Relaxed structures from a DFT study of interstitial He at the intrinsic stacking fault on (111) in SiC (F-43m)

They can include metastable forms, forms that only their symmetry keeps from distorting, and reference structures, such as a clean host or a free molecule. Many lattices were held, and may come from another functional. Learned potentials proposed many of the starting structures, and made any amorphous part.

A periodic cell with the fault and a point defect at one site (132 C, 1 He and 132 Si atoms), relaxed in r2SCAN:
265
Lattice="9.2362 -5.3325 0 0 10.6651 0 0 0 27.6685" pbc="T T T"
He 1.539 0.89 1.248
C 7.688 -2.661 1.88
C 3.119 -0.023 1.896
C 6.164 -0.001 1.88
C 9.234 0.007 1.879
C 1.539 2.713 1.896
C 4.626 2.671 1.88
C 7.692 2.661 1.879
C 3.081 5.339 1.879
C 6.15 5.331 1.879
C 9.195 5.31 1.896
C 1.539 7.99 1.88
C 4.622 7.994 1.879
Si 9.214 -3.542 2.526
Si 4.638 -0.9 2.516
Si 7.699 -0.885 2.508
Si 3.1 1.79 2.526
Si 6.159 1.774 2.508
Si 9.231 1.778 2.508
Si 4.615 4.448 2.508
Si 7.677 4.432 2.515
Si 1.539 4.467 2.516
Si 3.083 7.111 2.508
Si 6.155 7.106 2.508
Si 1.539 9.751 2.526
C 9.232 -3.553 4.406
C 4.624 -0.892 4.402
C 7.698 -0.888 4.396
C 3.082 1.78 4.406
C 6.157 1.776 4.396
C 9.235 1.779 4.396
C 4.616 4.444 4.396
C 7.69 4.44 4.402
C 1.539 4.451 4.402
C 3.079 7.111 4.396
C 6.158 7.109 4.396
C 1.539 9.772 4.406
Si 3.082 -1.779 5.027
Si 6.161 -1.779 5.027
Si 1.539 0.889 5.024
Si 4.621 0.886 5.027
Si 7.696 0.889 5.024
Si 0 3.559 5.027
Si 3.077 3.559 5.027
Si 6.153 3.553 5.027
Si 9.232 3.554 5.027
Si 1.539 6.226 5.027
Si 4.618 6.221 5.023
Si 7.694 6.219 5.027
C 3.08 -1.778 6.913
C 6.159 -1.779 6.912
C 1.539 0.889 6.911
C 4.619 0.888 6.912
C 7.697 0.889 6.91
C 0 3.557 6.912
C 3.078 3.557 6.912
C 6.155 3.554 6.912
C 9.234 3.555 6.912
C 1.539 6.224 6.912
C 4.618 6.222 6.91
C 7.695 6.221 6.912
Si 4.619 -2.666 7.538
Si 7.697 -2.667 7.539
Si -0.001 0 7.538
Si 3.079 0 7.538
Si 6.158 -0.001 7.538
Si 1.539 2.667 7.538
Si 4.617 2.666 7.539
Si 7.695 2.666 7.538
Si 0 5.334 7.538
Si 3.078 5.334 7.538
Si 6.156 5.332 7.538
Si 1.539 8 7.539
C 4.618 -2.666 9.424
C 7.697 -2.666 9.424
C 0 0 9.423
C 3.078 0 9.423
C 6.158 0 9.424
C 1.539 2.666 9.423
C 4.617 2.666 9.424
C 7.696 2.666 9.424
C 0 5.333 9.423
C 3.078 5.333 9.423
C 6.157 5.333 9.424
C 1.539 8 9.424
Si 6.158 -3.555 10.05
Si 1.539 -0.888 10.05
Si 4.618 -0.888 10.049
Si 7.697 -0.889 10.05
Si 0 1.778 10.05
Si 3.078 1.778 10.05
Si 6.157 1.778 10.049
Si 1.539 4.444 10.049
Si 4.618 4.444 10.049
Si 7.696 4.444 10.049
Si 0 7.111 10.05
Si 3.079 7.111 10.049
C 6.158 -3.555 11.935
C 1.539 -0.888 11.935
C 4.618 -0.888 11.934
C 7.697 -0.888 11.935
C 0 1.778 11.935
C 3.079 1.778 11.935
C 6.157 1.778 11.935
C 1.539 4.444 11.934
C 4.618 4.444 11.934
C 7.697 4.444 11.934
C 0 7.111 11.935
C 3.079 7.111 11.934
Si 7.697 -4.443 12.566
Si 3.079 -1.777 12.566
Si 6.158 -1.777 12.566
Si 1.539 0.889 12.566
Si 4.618 0.889 12.566
Si 7.697 0.889 12.566
Si 0 3.556 12.566
Si 3.079 3.556 12.566
Si 6.157 3.556 12.566
Si 1.539 6.222 12.566
Si 4.618 6.222 12.566
Si 0 8.888 12.566
C 7.697 -4.443 14.455
C 3.079 -1.777 14.455
C 6.158 -1.777 14.455
C 1.54 0.89 14.456
C 4.618 0.89 14.456
C 7.697 0.89 14.455
C 0 3.556 14.455
C 3.079 3.556 14.455
C 6.158 3.556 14.455
C 1.54 6.222 14.456
C 4.618 6.222 14.455
C 0 8.888 14.455
Si 6.158 -3.554 15.086
Si 1.54 -0.888 15.086
Si 4.618 -0.888 15.086
Si 7.697 -0.888 15.086
Si 0 1.778 15.086
Si 3.079 1.778 15.086
Si 6.158 1.778 15.086
Si 1.54 4.444 15.086
Si 4.618 4.445 15.086
Si 7.697 4.445 15.086
Si 0 7.111 15.086
Si 3.079 7.111 15.086
C 6.158 -3.554 16.976
C 1.54 -0.888 16.976
C 4.618 -0.888 16.976
C 7.697 -0.888 16.976
C 0 1.779 16.976
C 3.079 1.779 16.976
C 6.158 1.779 16.976
C 1.54 4.445 16.976
C 4.619 4.445 16.976
C 7.697 4.445 16.976
C 0 7.111 16.976
C 3.079 7.111 16.976
Si 7.697 -4.443 17.602
Si 3.079 -1.777 17.602
Si 6.158 -1.776 17.602
Si 1.54 0.89 17.602
Si 4.619 0.89 17.602
Si 7.697 0.89 17.602
Si 0 3.556 17.602
Si 3.079 3.556 17.602
Si 6.158 3.556 17.602
Si 1.54 6.222 17.602
Si 4.619 6.222 17.602
Si 0 8.889 17.602
C 7.697 -4.442 19.486
C 3.079 -1.777 19.486
C 6.157 -1.776 19.486
C 1.54 0.89 19.487
C 4.619 0.89 19.486
C 7.697 0.89 19.487
C 0 3.556 19.486
C 3.08 3.556 19.486
C 6.159 3.557 19.486
C 1.54 6.222 19.486
C 4.619 6.222 19.487
C 0.001 8.889 19.486
Si 4.618 -2.665 20.114
Si 7.696 -2.665 20.113
Si 0 0.001 20.113
Si 3.079 0.001 20.113
Si 6.158 0.001 20.114
Si 1.54 2.668 20.113
Si 4.62 2.668 20.113
Si 7.698 2.667 20.114
Si 0 5.333 20.114
Si 3.079 5.333 20.114
Si 6.158 5.334 20.114
Si 1.54 7.999 20.113
C 4.618 -2.665 22
C 7.695 -2.664 21.998
C 0 0.001 21.999
C 3.079 0.001 21.999
C 6.157 0.001 22
C 1.54 2.667 21.999
C 4.62 2.668 21.998
C 7.698 2.667 22
C 0 5.333 22
C 3.079 5.333 22
C 6.158 5.334 22
C 1.54 7.998 21.998
Si 6.157 -3.553 22.627
Si 9.234 -3.553 22.623
Si 4.618 -0.888 22.627
Si 7.696 -0.888 22.626
Si 3.082 1.78 22.623
Si 6.159 1.779 22.626
Si 1.54 4.444 22.627
Si 4.62 4.445 22.626
Si 7.698 4.445 22.627
Si 0.001 7.11 22.626
Si 3.079 7.11 22.626
Si 1.54 9.774 22.623
C 6.156 -3.553 24.513
C 9.232 -3.552 24.506
C 4.618 -0.888 24.514
C 7.695 -0.887 24.513
C 3.083 1.781 24.506
C 6.159 1.779 24.513
C 1.54 4.444 24.514
C 4.62 4.445 24.513
C 7.697 4.445 24.514
C 0 7.109 24.513
C 3.079 7.109 24.513
C 1.54 9.772 24.506
Si 7.695 -4.441 25.137
Si 6.157 -1.776 25.142
Si 9.234 -1.776 25.137
Si 1.539 0.889 25.117
Si 4.62 0.891 25.138
Si 7.697 0.889 25.142
Si 3.081 3.557 25.138
Si 6.158 3.556 25.142
Si 1.539 6.221 25.142
Si 4.618 6.222 25.142
Si 0 8.886 25.137
Si 3.079 8.885 25.137
C 6.158 -1.777 27.031
C 9.23 -1.769 27.025
C 1.539 0.889 26.98
C 4.628 0.89 27.025
C 7.697 0.889 27.03
C 9.232 3.546 27.025
C 3.085 3.564 27.025
C 6.157 3.555 27.03
C 1.539 6.222 27.031
C 4.618 6.222 27.03
C 7.687 6.223 27.025
C 3.083 8.879 27.025
Si 3.101 -0.013 27.64
Si 1.539 2.693 27.64
Si 9.214 5.32 27.64
Si 7.696 -2.666 27.659
Si 6.162 -0.001 27.66
Si 9.235 0.005 27.66
Si 4.618 2.667 27.659
Si 7.693 2.663 27.66
Si 3.08 5.338 27.66
Si 6.153 5.332 27.66
Si 1.539 7.999 27.659
Si 4.621 7.996 27.66
